Relaxed structures: Fm-3m Pt(100) on P42/mnm IrO2(110)

5 cells of Pt(100) on 2 of IrO2(110), with [031] along [001]; the film is strained by +1.6% and +1.5% in the plane and −2.6% along its normal. The learned potential PET-MAD placed the film on the substrate, for up to three pairs of terminations. DFT then relaxed up to 6 Å on each side of the interface, with the rest of the substrate held and the rest of the film rigid, and the same atoms of each slab alone.

The interface (Ir16O32Pt30), relaxed in r2SCAN+rVV10:
78
Lattice="6.3177 0 0 0 6.3217 0 0 0 38.4" pbc="T T F"
O 0 0.019 7.677
O 3.158 0.019 7.677
Ir 1.58 0.017 8.825
Ir 4.739 0.017 8.825
O 1.579 1.975 8.79
O 4.738 1.975 8.79
O 1.58 4.38 8.785
O 4.739 4.38 8.785
Ir 0 3.179 8.91
Ir 3.159 3.179 8.91
O 3.158 0.012 10.076
O 6.317 0.012 10.076
O 0 3.142 10.827
O 3.158 3.142 10.827
O 1.579 1.211 12.022
O 4.738 1.211 12.022
Ir 1.579 3.159 12.025
Ir 4.738 3.159 12.025
O 1.58 5.105 12.014
O 4.739 5.105 12.014
Ir 0 6.32 12.02
Ir 3.159 6.32 12.02
O 0 3.161 13.245
O 3.159 3.161 13.245
O 0 0 13.988
O 3.159 0 13.988
O 1.576 1.946 15.209
O 4.738 1.946 15.206
Ir 3.157 3.158 15.192
Ir 6.314 3.162 15.185
O 1.579 4.368 15.181
O 4.737 4.368 15.178
Ir 1.579 6.315 15.212
Ir 4.741 6.316 15.208
O 3.172 6.26 16.422
O 6.314 6.295 16.42
O 3.17 3.179 17.135
O 6.312 3.24 17.12
O 1.6 1.222 18.274
Ir 1.588 3.154 18.313
Ir 4.747 3.17 18.34
Ir 3.2 0.037 18.438
O 4.8 1.222 18.361
O 1.631 5.116 18.403
Ir 0.059 0.004 18.457
O 4.762 5.126 18.535
O 0.001 3.189 19.504
O 3.109 2.973 19.612
Pt 3.292 1.104 20.912
Pt 0.745 0.064 21.007
Pt 2.297 4.053 21.234
Pt 5.871 2.442 21.283
Pt 4.717 5.181 21.267
Pt 1.6 1.984 23.047
Pt 4.101 3.228 23.12
Pt 0.352 4.5 23.062
Pt 2.821 5.862 23.09
Pt 5.367 0.739 23.155
Pt 0.963 0.087 25.011
Pt 3.461 1.365 25.017
Pt 6.027 2.626 25.013
Pt 2.237 3.908 24.991
Pt 4.769 5.153 25.019
Pt 5.384 0.723 26.911
Pt 1.594 1.988 26.911
Pt 4.121 3.252 26.911
Pt 0.33 4.516 26.911
Pt 2.857 5.781 26.911
Pt 0.963 0.091 28.822
Pt 3.49 1.355 28.822
Pt 6.018 2.619 28.822
Pt 2.227 3.884 28.822
Pt 4.754 5.148 28.822
Pt 5.385 0.724 30.685
Pt 1.594 1.988 30.685
Pt 4.121 3.253 30.685
Pt 0.331 4.517 30.685
Pt 2.858 5.782 30.685

The strained slab of Fm-3m Pt(100) alone (Pt30), relaxed in r2SCAN+rVV10:
30
Lattice="6.3177 0 0 0 6.3217 0 0 0 23.04" pbc="T T F"
Pt 1.004 0.062 6.815
Pt 3.531 1.326 6.815
Pt 6.059 2.591 6.815
Pt 2.268 3.855 6.815
Pt 4.796 5.12 6.815
Pt 5.426 0.694 8.674
Pt 1.636 1.958 8.674
Pt 4.163 3.223 8.673
Pt 0.373 4.487 8.674
Pt 2.9 5.751 8.673
Pt 1.004 0.061 10.57
Pt 3.53 1.326 10.57
Pt 6.058 2.59 10.57
Pt 2.267 3.854 10.57
Pt 4.794 5.119 10.57
Pt 5.426 0.693 12.474
Pt 1.635 1.958 12.474
Pt 4.162 3.222 12.474
Pt 0.372 4.486 12.474
Pt 2.899 5.751 12.474
Pt 1.005 0.061 14.385
Pt 3.532 1.325 14.385
Pt 6.059 2.59 14.385
Pt 2.268 3.854 14.385
Pt 4.795 5.118 14.385
Pt 5.426 0.694 16.247
Pt 1.635 1.959 16.247
Pt 4.163 3.223 16.247
Pt 0.372 4.487 16.247
Pt 2.899 5.752 16.247
